Relaxed structures from a DFT study of gaseous RuClBr; name: bromochlororuthenium

They can include metastable forms and fragments. An ion may have rearranged or come apart. Learned potentials proposed many of the starting structures.

The neutral form of RuClBr (1 Br, 1 Cl and 1 Ru atoms, quintet), relaxed in ωB97X-D3(BJ):
3
pbc="F F F"
Ru -0.036 0.01 0.023
Cl -1.892 0.526 1.16
Br 1.928 -0.536 -1.183

The cation of RuClBr (1 Br, 1 Cl and 1 Ru atoms, charge +1, quartet), relaxed in ωB97X-D3(BJ):
3
pbc="F F F"
Ru 0.43 0.341 0.66
Cl -1.672 0.222 0.564
Br 1.242 -0.562 -1.223

The anion of RuClBr (1 Br, 1 Cl and 1 Ru atoms, charge -1, quartet), relaxed in ωB97X-D3(BJ):
3
pbc="F F F"
Ru 0.013 0.03 -0.028
Cl 0.409 1.875 -1.367
Br -0.422 -1.905 1.396
